Relaxed structures: P4/nmm NaMgAs(001) on I41/a HfGeO4(001)

5 cells of NaMgAs(001) on 4 of HfGeO4(001), with [2-10] along [100]; the film is strained by −0.7% and −0.7% in the plane and +0.5% along its normal. The learned potential PET-MAD placed the film on the substrate, for up to three pairs of terminations. DFT then relaxed up to 6 Å on each side of the interface, with the rest of the substrate held and the rest of the film rigid, and the same atoms of each slab alone.

The interface (30 As, 28 Ge, 28 Hf, 30 Mg, 30 Na and 112 O atoms), relaxed in r2SCAN+rVV10:
258
Lattice="9.6912 0 0 0 9.6912 0 0 0 53.76" pbc="T T F"
O 1.048 1.24 7.352
O 5.894 1.24 7.352
O 3.796 3.604 7.352
O 8.641 3.604 7.352
O 1.048 6.085 7.352
O 5.894 6.085 7.352
O 3.796 8.45 7.352
O 8.641 8.45 7.352
Ge 0 4.843 8.071
Ge 4.846 4.843 8.071
Ge 0 9.689 8.071
Ge 4.846 9.689 8.071
Hf 2.422 2.421 8.328
Hf 7.268 2.421 8.328
Hf 2.422 7.267 8.328
Hf 7.268 7.267 8.328
O 3.603 0.878 9.021
O 8.449 0.878 9.021
O 1.244 3.966 9.021
O 6.09 3.966 9.021
O 3.603 5.724 9.021
O 8.449 5.724 9.021
O 1.244 8.812 9.021
O 6.09 8.812 9.021
O 1.32 1.579 10.043
O 6.166 1.579 10.043
O 3.525 3.266 10.044
O 8.37 3.266 10.044
O 1.32 6.425 10.043
O 6.166 6.425 10.043
O 3.525 8.111 10.044
O 8.37 8.111 10.044
Ge 0 2.422 10.86
Ge 4.846 2.422 10.86
Hf 2.423 4.844 10.855
Hf 7.269 4.844 10.855
Ge 0 7.268 10.86
Ge 4.846 7.268 10.86
Hf 2.423 9.69 10.855
Hf 7.269 9.69 10.855
O 4.005 1.115 11.71
O 8.85 1.115 11.71
O 0.842 3.731 11.71
O 5.688 3.731 11.71
O 4.005 5.961 11.71
O 8.85 5.961 11.71
O 0.842 8.576 11.71
O 5.688 8.576 11.71
O 1.584 1.122 12.625
O 6.43 1.122 12.625
O 3.261 3.724 12.625
O 8.107 3.724 12.625
O 1.584 5.968 12.625
O 6.43 5.968 12.625
O 3.261 8.569 12.625
O 8.107 8.569 12.625
Hf 0 0 13.488
Hf 4.846 0 13.488
Ge 2.423 2.423 13.488
Ge 7.268 2.423 13.488
Hf 0 4.846 13.488
Hf 4.846 4.846 13.488
Ge 2.423 7.268 13.488
Ge 7.268 7.268 13.488
O 3.724 1.584 14.351
O 8.569 1.584 14.351
O 1.122 3.261 14.351
O 5.968 3.261 14.351
O 3.724 6.43 14.351
O 8.569 6.43 14.351
O 1.122 8.107 14.351
O 5.968 8.107 14.351
O 1.122 0.839 15.238
O 5.968 0.839 15.238
O 3.724 4.007 15.238
O 8.569 4.007 15.238
O 1.122 5.684 15.238
O 5.968 5.684 15.238
O 3.724 8.853 15.238
O 8.569 8.853 15.238
Ge 2.423 0 16.101
Ge 7.268 0 16.101
Hf 0 2.423 16.101
Hf 4.846 2.423 16.101
Ge 2.423 4.846 16.101
Ge 7.268 4.846 16.101
Hf 0 7.268 16.101
Hf 4.846 7.268 16.101
O 3.261 1.301 16.964
O 8.107 1.301 16.964
O 1.584 3.545 16.964
O 6.43 3.545 16.964
O 3.261 6.147 16.964
O 8.107 6.147 16.964
O 1.584 8.39 16.964
O 6.43 8.39 16.964
O 0.839 1.301 17.851
O 5.684 1.301 17.851
O 4.007 3.545 17.851
O 8.853 3.545 17.851
O 0.839 6.147 17.851
O 5.684 6.147 17.851
O 4.007 8.39 17.851
O 8.853 8.39 17.851
Ge 0 0 18.714
Ge 4.846 0 18.714
Hf 2.423 2.423 18.714
Hf 7.268 2.423 18.714
Ge 0 4.846 18.714
Ge 4.846 4.846 18.714
Hf 2.423 7.268 18.714
Hf 7.268 7.268 18.714
O 3.551 0.84 19.579
O 8.394 0.839 19.577
O 1.303 4.01 19.566
O 6.148 4.009 19.565
O 3.538 5.678 19.563
O 8.383 5.678 19.561
O 1.3 8.856 19.575
O 6.144 8.855 19.577
O 1.307 1.577 20.505
O 6.152 1.576 20.504
O 3.535 3.255 20.491
O 8.381 3.255 20.493
O 1.307 6.433 20.485
O 6.151 6.433 20.483
O 3.543 8.116 20.496
O 8.387 8.116 20.495
Ge 4.833 2.405 21.345
Ge 9.68 2.406 21.348
Hf 2.42 4.843 21.335
Hf 7.257 4.843 21.333
Ge 0.011 7.286 21.34
Ge 4.857 7.285 21.345
Hf 2.436 0.003 21.36
Hf 7.267 9.69 21.363
O 0.828 3.742 22.144
O 5.669 3.741 22.139
O 8.853 5.948 22.128
O 4.004 5.954 22.135
O 4.002 1.101 22.197
O 8.848 1.091 22.19
O 0.856 8.595 22.184
O 5.695 8.591 22.19
O 6.413 5.999 23.145
O 1.52 1.204 23.225
O 6.381 1.158 23.223
O 8.125 3.638 23.191
O 3.256 3.687 23.18
O 1.56 6.04 23.162
O 3.316 8.545 23.185
O 8.172 8.503 23.186
Hf 4.836 4.84 23.834
Hf 9.676 4.856 23.822
Hf 0.011 9.686 23.924
Hf 4.849 0.002 23.961
Ge 7.302 7.239 24.11
Ge 2.459 7.263 24.111
Ge 7.24 2.427 24.18
Ge 2.378 2.461 24.174
O 5.926 3.439 24.828
O 8.531 6.18 24.818
O 3.756 6.278 24.814
O 8.465 1.338 24.907
O 3.663 1.459 24.89
O 1.136 3.54 24.876
O 6.037 8.22 24.867
O 1.249 8.316 24.886
Na 5.417 6.941 26.852
Na 4.348 2.527 26.956
Na 7.993 0.794 27.172
Na 0.326 4.376 27.174
Na 1.869 8.577 27.157
As 6.989 3.618 28.112
As 3.025 5.579 28.118
As 8.859 7.584 28.112
As 4.96 9.508 28.088
As 1.123 1.685 28.164
Mg 5.011 4.625 29.623
Mg 7.892 5.607 29.606
Mg 3.053 0.758 29.699
Mg 5.976 1.726 29.699
Mg 8.871 2.678 29.737
Mg 2.114 3.649 29.708
Mg 1.096 6.568 29.679
Mg 3.999 7.522 29.69
Mg 6.92 8.491 29.654
Mg 0.13 9.463 29.743
As 4.048 2.693 31.249
As 0.142 4.638 31.24
As 5.956 6.558 31.215
As 7.871 0.732 31.273
As 2.096 8.496 31.261
Na 1.114 1.716 32.292
Na 6.929 3.654 32.292
Na 3.052 5.592 32.292
Na 8.867 7.531 32.292
Na 4.99 9.469 32.292
Na 7.898 0.746 34.211
Na 4.022 2.684 34.211
Na 0.145 4.622 34.211
Na 5.96 6.561 34.211
Na 2.084 8.499 34.211
As 1.115 1.716 35.257
As 6.929 3.654 35.257
As 3.053 5.593 35.257
As 8.868 7.531 35.257
As 4.991 9.469 35.257
Mg 3.053 0.747 36.815
Mg 5.96 1.715 36.813
Mg 8.868 2.685 36.815
Mg 2.084 3.653 36.813
Mg 4.992 4.623 36.815
Mg 7.899 5.591 36.813
Mg 1.115 6.561 36.815
Mg 4.022 7.53 36.813
Mg 6.93 8.499 36.815
Mg 0.146 9.468 36.813
As 7.898 0.747 38.37
As 4.022 2.685 38.37
As 0.145 4.624 38.37
As 5.96 6.562 38.37
As 2.083 8.5 38.37
Na 1.114 1.716 39.416
Na 6.929 3.654 39.416
Na 3.052 5.592 39.416
Na 8.867 7.531 39.416
Na 4.99 9.469 39.416
Na 7.898 0.746 41.334
Na 4.022 2.684 41.334
Na 0.145 4.622 41.334
Na 5.96 6.561 41.334
Na 2.084 8.499 41.334
As 1.107 1.714 42.344
As 6.921 3.652 42.344
As 3.045 5.591 42.344
As 8.86 7.529 42.344
As 4.983 9.467 42.344
Mg 3.043 0.745 43.887
Mg 5.947 1.715 43.887
Mg 8.858 2.683 43.887
Mg 2.071 3.654 43.887
Mg 4.981 4.621 43.887
Mg 7.885 5.592 43.887
Mg 1.105 6.56 43.887
Mg 4.009 7.53 43.887
Mg 6.92 8.498 43.887
Mg 0.132 9.468 43.887
As 7.886 0.744 45.456
As 4.01 2.682 45.456
As 0.133 4.62 45.456
As 5.948 6.559 45.456
As 2.072 8.497 45.456
Na 1.106 1.709 46.38
Na 6.921 3.647 46.38
Na 3.044 5.585 46.38
Na 8.859 7.524 46.38
Na 4.982 9.462 46.38

The strained slab of P4/nmm NaMgAs(001) alone (30 As, 30 Mg and 30 Na atoms), relaxed in r2SCAN+rVV10:
90
Lattice="9.6912 0 0 0 9.6912 0 0 0 33.6" pbc="T T F"
Na 7.886 0.747 7.173
Na 4.009 2.685 7.173
Na 0.133 4.623 7.173
Na 5.948 6.561 7.173
Na 2.071 8.499 7.173
As 1.102 1.715 8.109
As 6.917 3.653 8.109
As 3.04 5.591 8.109
As 8.855 7.53 8.109
As 4.978 9.468 8.109
Mg 3.04 0.746 9.688
Mg 5.948 1.715 9.688
Mg 8.855 2.684 9.688
Mg 2.071 3.653 9.688
Mg 4.979 4.622 9.688
Mg 7.886 5.591 9.688
Mg 1.102 6.56 9.688
Mg 4.009 7.53 9.688
Mg 6.917 8.499 9.688
Mg 0.133 9.468 9.688
As 7.886 0.746 11.238
As 4.009 2.684 11.238
As 0.133 4.622 11.238
As 5.948 6.561 11.238
As 2.071 8.499 11.238
Na 1.104 1.714 12.274
Na 6.918 3.652 12.274
Na 3.042 5.591 12.274
Na 8.857 7.529 12.274
Na 4.98 9.467 12.274
Na 7.888 0.744 14.192
Na 4.011 2.683 14.192
Na 0.135 4.621 14.192
Na 5.95 6.559 14.192
Na 2.073 8.497 14.192
As 1.104 1.714 15.239
As 6.919 3.653 15.239
As 3.042 5.591 15.239
As 8.857 7.529 15.239
As 4.981 9.467 15.239
Mg 3.043 0.745 16.796
Mg 5.95 1.713 16.795
Mg 8.858 2.683 16.796
Mg 2.074 3.651 16.795
Mg 4.981 4.621 16.796
Mg 7.888 5.59 16.795
Mg 1.105 6.56 16.796
Mg 4.012 7.528 16.795
Mg 6.919 8.498 16.796
Mg 0.135 9.466 16.795
As 7.888 0.745 18.351
As 4.011 2.684 18.351
As 0.135 4.622 18.351
As 5.95 6.56 18.351
As 2.073 8.498 18.351
Na 1.104 1.714 19.397
Na 6.918 3.652 19.397
Na 3.042 5.591 19.397
Na 8.857 7.529 19.397
Na 4.98 9.467 19.397
Na 7.888 0.744 21.316
Na 4.011 2.683 21.316
Na 0.135 4.621 21.316
Na 5.95 6.559 21.316
Na 2.073 8.497 21.316
As 1.096 1.712 22.326
As 6.911 3.651 22.326
As 3.034 5.589 22.326
As 8.849 7.527 22.326
As 4.973 9.465 22.326
Mg 3.033 0.743 23.869
Mg 5.937 1.714 23.868
Mg 8.848 2.681 23.869
Mg 2.06 3.652 23.868
Mg 4.971 4.62 23.869
Mg 7.875 5.59 23.868
Mg 1.095 6.558 23.869
Mg 3.998 7.528 23.868
Mg 6.909 8.496 23.869
Mg 0.122 9.466 23.868
As 7.876 0.742 25.438
As 3.999 2.68 25.438
As 0.123 4.619 25.438
As 5.938 6.557 25.438
As 2.061 8.495 25.438
Na 1.095 1.707 26.362
Na 6.91 3.646 26.362
Na 3.034 5.584 26.362
Na 8.848 7.522 26.362
Na 4.972 9.46 26.362
